Relaxed point defects in BiTb7O12 (Pa-3)

Each is one defect in a periodic cell, named by the atoms that it adds and removes. Nearby atoms may have rearranged, and its site needn't be the most stable one. Unless it was free, the lattice is the bulk crystal's, which may come from another functional.

Tb in place of one O atom (Bi4O47Tb29, charge +4, atomic moments summing to 0.6 μB), loosely relaxed in r2SCAN:
80
Lattice="10.7278 0 0 0 10.7278 0 0 0 10.7278" pbc="T T T"
Tb 10.644 5.316 0.044
Tb 2.708 7.958 0.024
Tb 2.731 3.288 0.071
Tb 5.658 10.665 0.071
O 3.743 1.428 0.969
O 6.918 3.998 1.14
O 1.466 6.655 1.096
O 9.123 9.373 1.113
O 4.133 9.276 1.324
O 9.583 1.509 1.354
O 1.033 3.847 1.423
O 6.434 6.942 1.368
O 3.965 4.35 1.526
O 9.333 6.47 1.534
O 1.419 9.704 1.495
O 6.735 1.127 1.586
Tb 5.358 2.742 2.387
Tb 10.709 8.058 2.369
Tb 7.71 5.407 2.721
Tb 8.34 0.032 2.77
Tb 2.311 5.332 2.759
Tb 10.723 2.665 3.035
Tb 5.346 8.005 3.014
Tb 2.996 10.696 2.984
O 9.3 4.242 3.785
O 3.975 6.398 3.844
O 6.781 9.557 3.754
O 4.159 1.612 3.899
O 1.1 6.912 3.91
O 1.341 1.035 3.955
O 6.402 3.859 3.984
O 9.657 9.228 3.984
O 9.179 1.397 4.315
O 1.484 3.934 4.302
O 6.853 6.761 4.307
O 3.876 9.298 4.38
Bi 5.5 0.069 5.31
Tb 8.023 3.057 5.35
Bi 10.679 5.408 5.332
Tb 2.699 7.614 5.343
Tb 10.621 0.008 5.386
Tb 2.662 2.39 5.401
Tb 5.379 5.366 5.376
Tb 8.04 8.366 5.354
O 1.453 9.264 6.232
O 3.865 3.969 6.412
O 6.952 1.451 6.498
O 9.178 6.81 6.493
O 6.43 9.252 6.734
O 4.025 1.068 6.804
O 9.636 3.838 6.761
O 4.316 6.877 6.76
O 1.122 1.414 6.913
O 6.746 4.316 6.893
O 1.396 6.437 6.897
O 9.339 9.665 6.926
Tb 2.453 10.507 7.612
Tb 5.38 2.685 7.719
Tb 10.726 8.028 7.723
Tb 7.706 0.014 8.012
Tb 3.024 5.318 7.976
Tb 8.364 5.393 8.022
Tb 10.666 2.774 8.317
Tb 5.386 8.07 8.342
O 6.806 6.542 9.145
O 9.269 1.202 9.155
O 1.371 4.237 9.234
O 4.266 3.831 9.294
O 1.38 9.206 9.255
O 4.042 9.85 9.278
O 6.42 1.507 9.402
O 9.731 6.894 9.378
O 3.888 6.721 9.539
O 9.172 4.014 9.647
O 6.957 9.348 9.654
Bi 10.337 0.038 10.677
Tb 7.98 2.448 10.722
Bi 5.478 5.357 10.678
Tb 8.072 7.683 10.709
Tb 2.576 10.716 10.663

Bi in place of one O atom (Bi5O47Tb28, charge +1), loosely relaxed in r2SCAN:
80
Lattice="10.7278 0 0 0 10.7278 0 0 0 10.7278" pbc="T T T"
Tb 10.694 5.393 0.017
Tb 8.057 7.693 0.018
Tb 2.672 8.372 0.008
Tb 2.785 3.52 0.083
Bi 10.351 10.523 0.059
O 3.796 1.65 1.044
O 1.529 6.71 1.046
O 6.941 3.945 1.139
O 8.997 9.229 1.331
O 9.553 1.431 1.395
O 1.031 3.926 1.43
O 6.489 6.928 1.433
O 4.297 9.231 1.375
O 6.675 1.036 1.513
O 9.321 6.371 1.507
O 4.029 4.423 1.654
O 1.276 9.436 1.714
Tb 5.373 2.708 2.366
Tb 10.642 7.971 2.47
Tb 2.309 5.405 2.735
Tb 7.72 5.355 2.713
Tb 2.927 10.683 2.704
Tb 8.288 0.015 2.779
Tb 0.003 2.648 2.981
Tb 5.344 8.028 3.014
O 9.333 4.246 3.83
O 6.764 9.543 3.819
O 1.348 1.051 3.877
O 4.194 1.545 3.889
O 3.977 6.426 3.865
O 6.426 3.821 4.003
O 1.073 6.843 3.999
O 9.635 9.218 4.062
O 9.195 1.402 4.32
O 1.518 3.92 4.264
O 6.878 6.72 4.319
O 3.807 9.338 4.289
Bi 5.432 0.049 5.285
Tb 2.697 7.649 5.329
Tb 10.671 0.014 5.379
Tb 2.673 2.345 5.356
Tb 8.049 3.03 5.377
Bi 0.014 5.32 5.396
Tb 5.374 5.344 5.351
Tb 8.043 8.346 5.381
O 1.447 9.257 6.238
O 3.844 3.982 6.401
O 6.937 1.439 6.483
O 9.191 6.754 6.492
O 4.327 6.868 6.723
O 6.475 9.22 6.745
O 4.036 1.118 6.791
O 9.648 3.749 6.828
O 1.145 1.413 6.854
O 6.761 4.328 6.892
O 1.424 6.477 6.917
O 9.337 9.672 6.909
Tb 2.584 10.447 7.641
Tb 5.369 2.704 7.71
Tb 10.72 8.063 7.7
Tb 7.712 0.008 8.037
Tb 3.05 5.395 8
Tb 8.413 5.337 8.063
Tb 5.452 7.983 8.311
Tb 0.02 2.697 8.387
O 4.137 9.53 8.986
O 9.328 1.155 9.175
O 1.397 4.321 9.21
O 6.855 6.447 9.209
O 1.228 9.3 9.182
O 6.409 1.514 9.349
O 4.341 3.936 9.279
O 9.712 6.921 9.363
O 3.848 6.766 9.637
O 9.226 3.974 9.683
O 6.935 9.36 9.689
Bi 2.29 0.755 10.359
Tb 8.002 2.357 10.722
Bi 5.458 5.442 10.724
Tb 5.39 10.676 10.664

Bi in place of one O atom (Bi5O47Tb28, charge +3), loosely relaxed in r2SCAN:
80
Lattice="10.7278 0 0 0 10.7278 0 0 0 10.7278" pbc="T T T"
Tb 7.973 2.386 0.048
Tb 10.692 5.38 0.03
Tb 8.08 7.717 0.049
Tb 2.68 8.404 0.031
Tb 2.685 3.072 0.079
Bi 5.363 5.374 0.063
Tb 5.373 10.703 0.052
Bi 10.639 0.076 0.174
O 3.759 1.343 1.001
O 1.5 6.76 1.018
O 9.2 9.382 1.11
O 6.883 3.983 1.163
O 1.017 3.835 1.401
O 6.444 6.935 1.449
O 4.241 9.21 1.45
O 9.543 1.589 1.474
O 3.897 4.247 1.526
O 9.324 6.437 1.534
O 6.688 1.053 1.582
O 1.392 9.623 1.592
Tb 5.333 2.719 2.342
Tb 10.696 8.047 2.358
Tb 2.286 5.339 2.641
Tb 2.986 0.022 2.735
Tb 8.382 0.023 2.726
Tb 7.683 5.405 2.726
Tb 10.701 2.682 3.068
Tb 5.336 8.033 3.061
O 6.835 9.528 3.744
O 9.282 4.263 3.82
O 3.935 6.397 3.826
O 1.339 1.06 3.927
O 4.127 1.669 3.872
O 1.007 6.817 3.871
O 6.348 3.856 4.025
O 9.661 9.212 4.028
O 1.503 3.969 4.292
O 9.161 1.385 4.368
O 6.843 6.748 4.372
O 3.921 9.441 4.512
Bi 5.757 0.402 5.039
Tb 2.544 7.502 5.24
Tb 2.646 2.391 5.379
Tb 8.025 3.093 5.369
Tb 5.331 5.387 5.387
Bi 10.648 5.374 5.353
Tb 8.01 8.414 5.38
Tb 10.698 10.721 5.407
O 1.553 9.244 6.248
O 3.815 4.018 6.477
O 9.158 6.849 6.509
O 4.201 1.089 6.636
O 7.027 1.536 6.601
O 6.182 9.424 6.724
O 9.558 3.884 6.793
O 4.233 7.079 6.775
Tb 3.717 9.713 6.832
O 0.993 1.566 6.886
O 6.703 4.397 6.919
O 1.377 6.446 6.894
O 9.286 9.684 6.912
Tb 5.395 2.754 7.746
Tb 10.714 8.099 7.704
Tb 7.692 0.033 8.118
Tb 2.968 5.362 8.087
Tb 8.37 5.426 8.07
Tb 10.533 2.822 8.386
Tb 5.483 7.929 8.513
Bi 2.075 0.536 8.585
O 1.341 4.224 9.238
O 4.071 9.579 9.177
O 9.307 1.139 9.271
O 4.21 3.816 9.344
O 6.839 6.431 9.305
O 1.061 9.43 9.31
O 6.373 1.518 9.409
O 9.726 6.939 9.368
O 3.838 6.789 9.646
O 9.136 4.034 9.699
O 6.904 9.326 9.695

Bi in place of one O atom (Bi5O47Tb28, charge +5), loosely relaxed in r2SCAN:
80
Lattice="10.7278 0 0 0 10.7278 0 0 0 10.7278" pbc="T T T"
Tb 7.97 2.402 0.046
Tb 10.681 5.362 0.025
Tb 8.095 7.744 0.021
Tb 2.638 8.391 0.031
Tb 5.382 0.022 0.085
Tb 2.721 3.135 0.122
Bi 5.379 5.402 0.086
Bi 10.701 0.162 0.186
O 3.71 1.346 0.985
O 1.497 6.754 1.012
O 9.311 9.479 0.958
O 6.868 3.995 1.164
O 1.016 3.834 1.414
O 6.474 6.969 1.437
O 4.239 9.218 1.391
O 9.552 1.596 1.475
O 9.32 6.467 1.509
O 6.679 1.061 1.601
O 3.911 4.266 1.551
O 1.383 9.642 1.573
Tb 10.707 8.037 2.329
Tb 5.342 2.742 2.377
Tb 2.974 0.018 2.732
Tb 8.429 0.037 2.707
Tb 2.27 5.333 2.654
Tb 7.692 5.426 2.719
Tb 5.316 8.022 3.034
Tb 10.704 2.693 3.087
O 6.833 9.589 3.742
O 9.265 4.258 3.827
O 3.917 6.4 3.832
O 4.163 1.636 3.943
O 0.962 6.8 3.857
O 1.343 1.059 3.95
O 6.346 3.876 4.024
O 9.666 9.213 3.987
O 1.499 3.957 4.318
O 9.147 1.364 4.376
O 6.829 6.775 4.353
O 3.896 9.379 4.426
Bi 5.812 0.341 4.993
Tb 2.478 7.454 5.226
Tb 2.629 2.378 5.41
Tb 8.001 3.088 5.364
Tb 5.329 5.394 5.386
Bi 10.621 5.357 5.361
Tb 8.045 8.395 5.376
Tb 10.708 10.701 5.418
O 1.639 9.271 6.338
O 3.817 4.011 6.491
O 9.165 6.845 6.516
O 6.946 1.504 6.566
O 6.208 9.379 6.704
Tb 3.842 9.54 6.656
O 9.549 3.843 6.791
O 4.222 7.115 6.768
O 6.7 4.386 6.92
O 1.36 6.434 6.903
O 9.293 9.677 6.91
O 3.863 1.009 6.992
O 1.062 1.432 6.982
Tb 0.002 8.108 7.741
Tb 5.372 2.771 7.774
Tb 7.685 0.027 8.122
Tb 2.954 5.359 8.094
Tb 8.369 5.417 8.066
Tb 10.511 2.787 8.355
Tb 5.468 7.919 8.536
Bi 2.312 0.558 8.612
O 3.902 9.741 9.016
O 1.347 4.127 9.229
O 9.321 1.097 9.3
O 6.846 6.455 9.293
O 1.14 9.499 9.277
O 6.385 1.529 9.406
O 4.236 3.856 9.365
O 9.735 6.937 9.369
O 3.835 6.838 9.628
O 9.145 4.015 9.685
O 6.825 9.34 9.691

Bi in place of one O atom (Bi5O47Tb28, charge -1), loosely relaxed in r2SCAN:
80
Lattice="10.7278 0 0 0 10.7278 0 0 0 10.7278" pbc="T T T"
Bi 1.546 0.831 0.047
Tb 2.825 3.383 0.1
Tb 2.673 8.426 0.096
O 3.999 1.629 1.018
O 1.516 6.707 0.995
O 6.926 3.993 1.112
O 9.192 9.289 1.172
O 1.079 4.011 1.423
O 9.323 6.402 1.448
O 6.505 6.957 1.401
O 4.4 9.306 1.365
O 6.713 1.049 1.499
O 9.407 1.698 1.465
O 4.03 4.411 1.635
O 1.689 9.157 2.088
Tb 5.421 2.709 2.355
Tb 10.703 8.01 2.433
Tb 8.405 0.074 2.646
Tb 3.011 0.038 2.669
Tb 2.328 5.437 2.696
Tb 7.741 5.382 2.679
Tb 0.047 2.635 2.884
Tb 5.38 8.097 2.989
O 9.361 4.258 3.783
O 3.989 6.487 3.84
O 6.8 9.644 3.79
O 1.395 1.073 3.901
O 4.261 1.612 3.962
O 6.458 3.891 3.994
O 1.045 6.82 4.004
O 9.662 9.234 4.004
O 1.58 3.942 4.245
O 9.227 1.4 4.316
O 6.877 6.766 4.277
O 3.884 9.364 4.29
Bi 5.383 0.045 5.292
Tb 10.704 0.027 5.35
Tb 8.061 3.029 5.337
Bi 0.042 5.265 5.335
Tb 5.37 5.391 5.333
Tb 2.697 7.723 5.299
Tb 8.039 8.398 5.325
Tb 2.663 2.346 5.386
O 1.488 9.318 6.317
O 6.905 1.473 6.446
O 3.837 4.017 6.399
O 9.144 6.728 6.395
O 4.305 6.911 6.719
O 6.447 9.189 6.729
O 9.599 3.758 6.811
O 1.446 6.45 6.845
O 9.318 9.689 6.839
O 3.96 1.101 6.887
O 1.084 1.472 6.854
O 6.731 4.348 6.855
Tb 10.695 7.964 7.57
Tb 5.359 2.724 7.677
Tb 2.435 10.546 7.911
Tb 7.614 0.008 7.985
Tb 8.378 5.346 8.022
Tb 3.044 5.427 8.014
Tb 10.709 2.721 8.395
Tb 5.37 8.064 8.361
O 9.173 1.246 9.018
O 1.217 8.867 9.145
O 4.051 9.647 9.105
O 1.429 4.304 9.203
O 6.805 6.486 9.165
O 6.371 1.539 9.291
O 4.332 3.937 9.271
O 9.662 6.85 9.273
O 9.212 4.012 9.657
O 3.854 6.812 9.653
O 6.849 9.368 9.67
Bi 10.071 10.082 9.964
Tb 5.317 0.076 10.682
Tb 8.007 2.393 10.707
Tb 10.721 5.406 10.707
Bi 5.432 5.46 10.716
Tb 8.052 7.711 10.679

Bi in place of one O atom (Bi5O47Tb28, charge +2, atomic moments summing to 0.8 μB), loosely relaxed in r2SCAN:
80
Lattice="10.7278 0 0 0 10.7278 0 0 0 10.7278" pbc="T T T"
Tb 8.02 2.378 0.003
Tb 10.695 5.367 0.012
Tb 8.057 7.668 -0.001
Tb 5.501 10.67 0.027
Tb 2.803 3.458 0.061
Tb 2.653 8.33 0.054
Bi 10.367 10.535 0.11
O 3.849 1.584 0.978
O 6.938 3.967 1.126
O 1.514 6.684 1.054
O 9.014 9.254 1.263
O 9.592 1.431 1.398
O 1.046 3.874 1.406
O 6.487 6.939 1.429
O 4.281 9.233 1.395
O 9.318 6.369 1.494
O 6.721 1.066 1.556
O 4.018 4.398 1.608
O 1.267 9.433 1.735
Tb 5.385 2.724 2.369
Tb 10.639 7.948 2.476
Tb 2.315 5.38 2.729
Tb 7.715 5.366 2.717
Tb 2.931 10.674 2.732
Tb 8.306 0.009 2.794
Tb 0 2.661 3.003
Tb 5.342 8.016 3.024
O 9.326 4.254 3.83
O 6.771 9.534 3.805
O 1.337 1.049 3.878
O 4.17 1.568 3.858
O 3.974 6.408 3.863
O 6.414 3.834 4.003
O 1.074 6.826 3.987
O 9.612 9.202 4.048
O 9.181 1.4 4.32
O 1.513 3.921 4.26
O 6.869 6.724 4.328
O 3.818 9.346 4.322
Bi 5.455 0.07 5.264
Tb 2.678 2.361 5.34
Tb 2.694 7.631 5.32
Tb 10.649 0.002 5.359
Tb 8.037 3.038 5.374
Bi 0.008 5.328 5.392
Tb 5.373 5.353 5.374
Tb 8.021 8.349 5.396
O 1.415 9.234 6.198
O 3.842 3.984 6.414
O 6.947 1.451 6.505
O 9.192 6.762 6.492
O 4.322 6.896 6.747
O 4.046 1.111 6.762
O 1.143 1.392 6.843
O 9.637 3.753 6.821
O 6.428 9.256 6.753
O 6.753 4.323 6.897
O 1.421 6.472 6.917
O 9.324 9.67 6.91
Tb 2.544 10.462 7.538
Tb 5.373 2.697 7.72
Tb 10.719 8.059 7.699
Tb 7.713 0.018 8.04
Tb 3.046 5.398 8.001
Tb 8.396 5.347 8.052
Tb 10.726 2.697 8.357
Tb 5.397 8.052 8.356
O 4.08 9.695 9.125
O 9.35 1.123 9.215
O 1.4 4.272 9.206
O 6.822 6.495 9.166
O 1.272 9.318 9.167
O 4.344 3.947 9.284
O 6.429 1.518 9.381
O 9.718 6.911 9.362
O 3.841 6.806 9.631
O 9.223 3.97 9.664
O 6.94 9.353 9.686
Bi 2.362 0.658 10.316
Bi 5.459 5.45 10.716

Bi in place of one O atom (Bi5O47Tb28, charge +4, atomic moments summing to 0.8 μB), loosely relaxed in r2SCAN:
80
Lattice="10.7278 0 0 0 10.7278 0 0 0 10.7278" pbc="T T T"
Tb 7.972 2.391 0.048
Tb 10.683 5.363 0.029
Tb 8.086 7.731 0.034
Tb 2.66 8.389 0.047
Tb 5.363 0 0.057
Tb 2.71 3.094 0.091
Bi 5.367 5.39 0.075
Bi 10.674 0.126 0.22
O 3.731 1.34 0.99
O 1.495 6.751 1.02
O 9.262 9.443 1.029
O 6.878 3.993 1.157
O 1.02 3.826 1.403
O 6.464 6.958 1.447
O 4.244 9.213 1.426
O 9.54 1.591 1.485
O 3.898 4.254 1.532
O 9.321 6.454 1.521
O 6.677 1.057 1.586
O 1.387 9.622 1.601
Tb 5.338 2.734 2.35
Tb 10.698 8.036 2.352
Tb 2.984 0.022 2.732
Tb 8.388 0.028 2.724
Tb 2.28 5.335 2.651
Tb 7.687 5.418 2.722
Tb 10.704 2.691 3.079
Tb 5.331 8.036 3.056
O 9.278 4.267 3.822
O 3.921 6.405 3.836
O 6.823 9.562 3.758
O 1.34 1.058 3.93
O 4.141 1.663 3.887
O 0.992 6.817 3.87
O 6.346 3.863 4.021
O 9.656 9.213 4.005
O 1.498 3.968 4.303
O 9.152 1.376 4.37
O 6.834 6.758 4.364
O 3.905 9.415 4.471
Bi 5.786 0.433 5.026
Tb 2.514 7.491 5.24
Tb 2.644 2.386 5.39
Tb 8.018 3.101 5.364
Tb 5.328 5.391 5.387
Bi 10.639 5.371 5.355
Tb 8.013 8.408 5.38
Tb 10.699 10.716 5.405
O 1.601 9.276 6.334
O 3.814 4.02 6.486
O 9.152 6.844 6.513
O 7.018 1.533 6.598
O 4.132 1.062 6.71
O 6.197 9.412 6.716
Tb 3.825 9.631 6.724
O 9.557 3.872 6.793
O 4.235 7.099 6.771
O 1.018 1.516 6.901
O 6.701 4.392 6.915
O 1.37 6.444 6.898
O 9.29 9.681 6.908
Tb 10.704 8.087 7.722
Tb 5.387 2.759 7.757
Tb 7.696 0.028 8.126
Tb 2.963 5.36 8.089
Tb 8.362 5.419 8.07
Tb 10.529 2.805 8.36
Tb 5.467 7.928 8.535
Bi 2.128 0.432 8.561
O 3.981 9.665 9.109
O 1.344 4.173 9.231
O 9.338 1.105 9.297
O 6.836 6.445 9.303
O 1.046 9.41 9.342
O 6.387 1.523 9.408
O 4.231 3.842 9.356
O 9.72 6.924 9.369
O 3.835 6.815 9.641
O 9.142 4.015 9.687
O 6.86 9.332 9.697

Bi in place of one O atom (Bi5O47Tb28, charge -2, atomic moments summing to 0.8 μB), loosely relaxed in r2SCAN:
80
Lattice="10.7278 0 0 0 10.7278 0 0 0 10.7278" pbc="T T T"
Bi 1.595 0.783 0.06
Tb 2.831 3.39 0.087
Tb 2.694 8.394 0.119
O 3.982 1.63 1.041
O 1.527 6.695 1.004
O 6.948 3.971 1.136
O 9.04 9.201 1.312
O 1.081 3.994 1.416
O 9.332 6.368 1.449
O 6.494 6.951 1.389
O 4.421 9.322 1.38
O 6.705 1.053 1.495
O 9.411 1.718 1.495
O 4.035 4.42 1.629
O 1.709 9.149 2.105
Tb 5.417 2.711 2.354
Tb 10.673 8.045 2.405
Tb 8.394 0.063 2.636
Tb 3.012 0.034 2.677
Tb 2.319 5.433 2.691
Tb 7.741 5.38 2.675
Tb 0.038 2.642 2.9
Tb 5.389 8.101 2.992
O 9.348 4.259 3.79
O 3.982 6.489 3.836
O 6.788 9.652 3.808
O 1.394 1.075 3.895
O 4.261 1.61 3.966
O 6.445 3.894 4.007
O 1.027 6.82 3.988
O 9.688 9.237 4.029
O 1.581 3.946 4.247
O 9.229 1.417 4.338
O 6.871 6.766 4.272
O 3.878 9.358 4.292
Bi 5.364 0.04 5.306
Tb 8.054 3.036 5.347
Bi 0.041 5.278 5.333
Tb 5.365 5.4 5.339
Tb 2.679 7.722 5.283
Tb 8.046 8.412 5.32
Tb 10.689 0.038 5.361
Tb 2.658 2.345 5.39
O 1.472 9.317 6.302
O 6.882 1.484 6.443
O 3.823 4.031 6.401
O 9.145 6.731 6.397
O 4.293 6.928 6.722
O 6.433 9.185 6.727
O 1.085 1.506 6.83
O 9.591 3.76 6.822
O 1.44 6.446 6.821
O 9.252 9.701 6.784
O 3.936 1.095 6.897
O 6.722 4.359 6.868
Tb 10.699 7.981 7.562
Tb 5.338 2.726 7.676
Tb 2.408 10.512 7.933
Tb 7.598 0.021 7.979
Tb 8.386 5.357 8.036
Tb 3.039 5.455 8.023
Tb 10.715 2.71 8.391
Tb 5.381 8.073 8.369
O 9.134 1.281 9.002
O 1.384 8.642 9.118
O 4.073 9.66 9.101
O 1.426 4.316 9.195
O 6.813 6.498 9.158
O 6.349 1.558 9.295
O 4.314 3.944 9.255
O 9.663 6.861 9.268
O 9.218 4.015 9.665
O 3.9 6.8 9.682
O 6.857 9.384 9.655
Bi 10.217 10.127 9.746
Tb 5.306 0.088 10.676
Tb 8.024 2.371 10.718
Tb 10.725 5.415 10.701
Bi 5.474 5.452 10.697
Tb 8.087 7.764 10.7

Bi in place of one Tb atom (Bi5O48Tb27, charge +2), loosely relaxed in r2SCAN:
80
Lattice="10.7278 0 0 0 10.7278 0 0 0 10.7278" pbc="T T T"
Tb 8.039 2.348 0.008
Tb 8.066 7.718 0.009
O 1.53 6.733 1.048
O 3.842 1.382 1.051
O 9.192 9.308 1.119
O 6.905 3.953 1.158
O 9.604 1.535 1.418
O 1.051 3.843 1.38
O 6.478 6.907 1.445
O 4.316 9.198 1.377
O 6.73 1.049 1.528
O 3.942 4.254 1.522
O 9.347 6.411 1.528
O 1.42 9.607 1.531
Tb 5.322 2.648 2.322
Tb 0.011 8.04 2.346
Tb 2.325 5.325 2.646
Tb 7.717 5.38 2.658
Tb 3.01 10.716 2.659
Tb 8.378 10.717 2.685
Tb 10.716 2.66 3.007
Tb 5.346 8.067 3.007
O 1.382 1.051 3.841
O 9.281 4.247 3.818
O 6.775 9.563 3.821
O 4.253 1.526 3.94
O 4.046 6.293 3.928
O 1.163 6.904 3.95
O 6.294 3.929 4.04
O 9.678 9.196 3.993
O 1.526 3.943 4.249
O 3.821 9.279 4.247
O 9.197 1.38 4.314
O 6.795 6.683 4.433
Tb 2.648 2.325 5.32
Tb 8.066 3.011 5.345
Tb 0 0 5.361
Bi 5.363 0 5.361
Bi 5.365 5.36 5.363
Bi 10.726 5.363 5.362
Tb 2.658 7.718 5.379
Tb 8.079 8.402 5.402
O 3.928 4.044 6.289
O 1.529 9.348 6.41
O 6.906 1.447 6.475
O 9.2 6.785 6.473
O 1.049 1.53 6.729
O 4.434 6.797 6.68
O 9.565 3.822 6.773
O 6.683 4.433 6.799
O 6.474 9.201 6.782
O 3.952 1.164 6.902
O 1.446 6.479 6.905
O 9.344 9.676 6.881
Tb 5.38 2.661 7.714
Tb 0.011 8.066 7.715
Tb 2.348 0.01 8.038
Tb 7.717 0.01 8.064
Tb 3.01 5.345 8.065
Tb 8.403 5.403 8.077
Tb 10.717 2.687 8.377
Tb 5.404 8.078 8.401
O 9.307 1.12 9.192
O 1.379 4.316 9.196
O 6.786 6.474 9.201
O 3.996 9.678 9.194
O 6.411 1.529 9.345
O 4.248 3.819 9.278
O 9.676 6.884 9.343
O 1.123 9.192 9.304
O 1.535 1.419 9.604
O 3.821 6.776 9.562
O 9.197 3.994 9.675
O 6.884 9.344 9.673
Bi 0 -0.001 10.725
Tb 5.363 0 10.725
Tb 2.661 3.009 10.714
Tb -0.001 5.364 10.726
Bi 5.363 5.364 10.725
Tb 2.687 8.379 10.715

Bi in place of one Tb atom (Bi5O48Tb27, charge +1, atomic moments summing to 0.9 μB), relaxed in r2SCAN:
80
Lattice="10.7278 0 0 0 10.7278 0 0 0 10.7278" pbc="T T T"
O 3.843 1.38 1.05
O 1.52 6.74 1.047
O 6.904 3.95 1.119
O 9.184 9.311 1.111
O 9.612 1.543 1.414
O 1.05 3.845 1.378
O 6.476 6.907 1.419
O 4.314 9.209 1.376
O 6.738 1.048 1.52
O 3.947 4.253 1.539
O 9.349 6.413 1.517
O 1.416 9.614 1.539
Tb 5.348 2.656 2.328
Tb 0 8.038 2.342
Tb 3.014 0 2.666
Tb 8.383 0 2.686
Tb 2.33 5.35 2.654
Tb 7.724 5.368 2.664
Tb 0 2.667 3.012
Tb 5.358 8.06 3.002
O 1.38 1.05 3.843
O 9.307 4.249 3.819
O 3.992 6.403 3.849
O 6.776 9.603 3.821
O 4.253 1.541 3.946
O 1.124 6.904 3.948
O 6.404 3.85 3.99
O 9.679 9.206 3.985
O 3.822 9.306 4.249
O 9.209 1.378 4.312
O 1.543 3.948 4.251
O 6.877 6.734 4.321
Tb 2.656 2.33 5.347
Tb -0.001 0 5.361
Bi 5.363 -0.001 5.361
Tb 8.061 3.003 5.356
Bi -0.001 5.363 5.361
Bi 5.363 5.364 5.361
Tb 2.665 7.724 5.367
Tb 8.07 8.396 5.376
O 3.851 3.993 6.402
O 1.518 9.349 6.411
O 6.905 1.421 6.473
O 9.184 6.779 6.472
O 1.048 1.521 6.738
O 4.323 6.877 6.733
O 9.602 3.823 6.775
O 6.473 9.186 6.777
O 3.95 1.124 6.901
O 6.734 4.324 6.874
O 1.42 6.478 6.904
O 9.346 9.677 6.879
Tb 5.368 2.666 7.721
Tb 10.726 8.06 7.711
Tb 2.344 -0.001 8.037
Tb 3.003 5.359 8.059
Tb 8.397 5.377 8.069
Tb 7.712 10.726 8.057
Tb 10.727 2.688 8.381
Tb 5.378 8.071 8.395
O 9.311 1.112 9.184
O 1.377 4.314 9.206
O 6.779 6.474 9.184
O 3.989 9.679 9.204
O 6.413 1.518 9.347
O 4.25 3.82 9.303
O 9.677 6.882 9.345
O 1.115 9.184 9.309
O 1.543 1.416 9.611
O 3.822 6.777 9.602
O 9.207 3.986 9.676
O 6.883 9.347 9.673
Bi -0.001 -0.001 10.725
Tb 5.363 0 10.726
Tb 8.039 2.344 10.726
Tb 2.668 3.014 10.725
Tb -0.001 5.364 10.725
Bi 5.363 5.364 10.725
Tb 8.059 7.713 10.725
Tb 2.688 8.383 10.725
